Relaxed structures from a DFT study of SiSiSi adsorbed on Ir(211)

They can include metastable forms and reference structures, such as a clean host or a free molecule. Learned potentials proposed many of the starting structures, and made any amorphous part.

A slab (Ir72Si3), relaxed in rev-vdW-DF2 with the first 36 atoms held:
75
Lattice="10.5678 0 0 -2.1136 10.3543 0 0 0 22.5" pbc="T T F"
Ir 9.511 0.863 6
Ir 7.397 2.589 6
Ir 5.284 4.314 6
Ir 3.17 6.04 6
Ir 1.057 7.766 6
Ir -1.057 9.492 6
Ir 3.523 0 6.788
Ir 1.409 1.726 6.788
Ir -0.705 3.451 6.788
Ir 7.75 5.177 6.788
Ir 5.636 6.903 6.788
Ir 3.523 8.629 6.788
Ir 5.988 0.863 7.575
Ir 3.875 2.589 7.575
Ir 1.761 4.314 7.575
Ir -0.352 6.04 7.575
Ir 8.102 7.766 7.575
Ir 5.988 9.492 7.575
Ir 0 0 8.363
Ir 8.454 1.726 8.363
Ir 6.341 3.451 8.363
Ir 4.227 5.177 8.363
Ir 2.114 6.903 8.363
Ir 0 8.629 8.363
Ir 2.466 0.863 9.151
Ir 0.352 2.589 9.151
Ir 8.806 4.314 9.151
Ir 6.693 6.04 9.151
Ir 4.579 7.766 9.151
Ir 2.466 9.492 9.151
Ir 7.045 0 9.938
Ir 4.932 1.726 9.938
Ir 2.818 3.451 9.938
Ir 0.705 5.177 9.938
Ir -1.409 6.903 9.938
Ir 7.045 8.629 9.938
Ir 9.479 0.861 10.681
Ir 7.386 2.575 10.708
Ir 5.289 4.282 10.682
Ir 3.176 6.012 10.672
Ir 1.045 7.752 10.656
Ir -1.085 9.491 10.672
Ir 1.391 1.701 11.485
Ir 9.849 3.435 11.472
Ir 7.737 5.16 11.472
Ir 5.615 6.881 11.485
Ir 3.503 8.6 11.497
Ir 1.385 10.329 11.497
Ir 5.986 0.86 12.265
Ir 3.877 2.58 12.27
Ir 1.764 4.318 12.259
Ir -0.35 6.043 12.268
Ir 8.105 7.769 12.259
Ir 5.979 9.492 12.27
Ir 2.131 6.905 13.029
Ir -0.001 8.646 13.029
Ir 10.528 0.053 13.069
Ir 8.45 1.745 13.139
Ir 6.36 3.451 13.139
Ir 4.287 5.149 13.069
Ir 0.347 2.629 13.805
Ir 8.806 4.314 13.794
Ir 6.734 6.043 13.805
Ir 2.416 0.83 13.932
Ir 4.556 7.71 13.932
Ir 2.437 9.457 13.94
Ir 4.873 1.649 14.513
Ir 2.798 3.406 14.534
Ir 7.005 8.6 14.535
Ir 4.869 10.282 14.513
Ir 0.746 5.218 14.589
Ir -1.377 6.952 14.589
Si 3.182 5.804 15.083
Si 0.993 7.688 15.092
Si -1.291 9.456 15.083

A slab (Ir72Si3), relaxed in rev-vdW-DF2 with the first 36 atoms held:
75
Lattice="10.5678 0 0 -2.1136 10.3543 0 0 0 22.5" pbc="T T F"
Ir 9.511 0.863 6
Ir 7.397 2.589 6
Ir 5.284 4.314 6
Ir 3.17 6.04 6
Ir 1.057 7.766 6
Ir -1.057 9.492 6
Ir 3.523 0 6.788
Ir 1.409 1.726 6.788
Ir -0.705 3.451 6.788
Ir 7.75 5.177 6.788
Ir 5.636 6.903 6.788
Ir 3.523 8.629 6.788
Ir 5.988 0.863 7.575
Ir 3.875 2.589 7.575
Ir 1.761 4.314 7.575
Ir -0.352 6.04 7.575
Ir 8.102 7.766 7.575
Ir 5.988 9.492 7.575
Ir 0 0 8.363
Ir 8.454 1.726 8.363
Ir 6.341 3.451 8.363
Ir 4.227 5.177 8.363
Ir 2.114 6.903 8.363
Ir 0 8.629 8.363
Ir 2.466 0.863 9.151
Ir 0.352 2.589 9.151
Ir 8.806 4.314 9.151
Ir 6.693 6.04 9.151
Ir 4.579 7.766 9.151
Ir 2.466 9.492 9.151
Ir 7.045 0 9.938
Ir 4.932 1.726 9.938
Ir 2.818 3.451 9.938
Ir 0.705 5.177 9.938
Ir -1.409 6.903 9.938
Ir 7.045 8.629 9.938
Ir 9.499 0.843 10.716
Ir 7.396 2.564 10.7
Ir 5.272 4.296 10.72
Ir 3.149 6.025 10.707
Ir 1.042 7.753 10.714
Ir -1.069 9.476 10.718
Ir 3.507 8.609 11.448
Ir 1.387 1.704 11.466
Ir 9.845 3.43 11.456
Ir 7.728 5.154 11.491
Ir 5.612 6.873 11.462
Ir 1.387 10.331 11.46
Ir -0.36 6.03 12.242
Ir 5.995 9.491 12.249
Ir 5.989 0.873 12.261
Ir 3.874 2.589 12.252
Ir 1.773 4.316 12.263
Ir 8.11 7.772 12.264
Ir 0.007 -0.001 13.147
Ir 8.459 1.71 13.122
Ir 6.357 3.444 13.133
Ir 2.106 6.903 13.141
Ir -0.01 8.632 13.146
Ir 4.225 5.215 13.169
Ir 2.45 0.854 13.788
Ir 0.317 2.568 13.778
Ir 4.539 7.784 13.77
Ir 2.442 9.438 13.769
Ir 8.831 4.271 13.876
Ir 6.683 6.095 13.866
Ir 4.877 1.61 14.523
Ir 2.737 3.388 14.546
Ir 0.685 5.11 14.506
Ir 4.854 10.296 14.501
Ir -1.329 6.871 14.56
Ir 6.958 8.686 14.571
Si 5.003 3.936 15.149
Si 7.309 4.579 15.7
Si 7.489 7.026 16.138
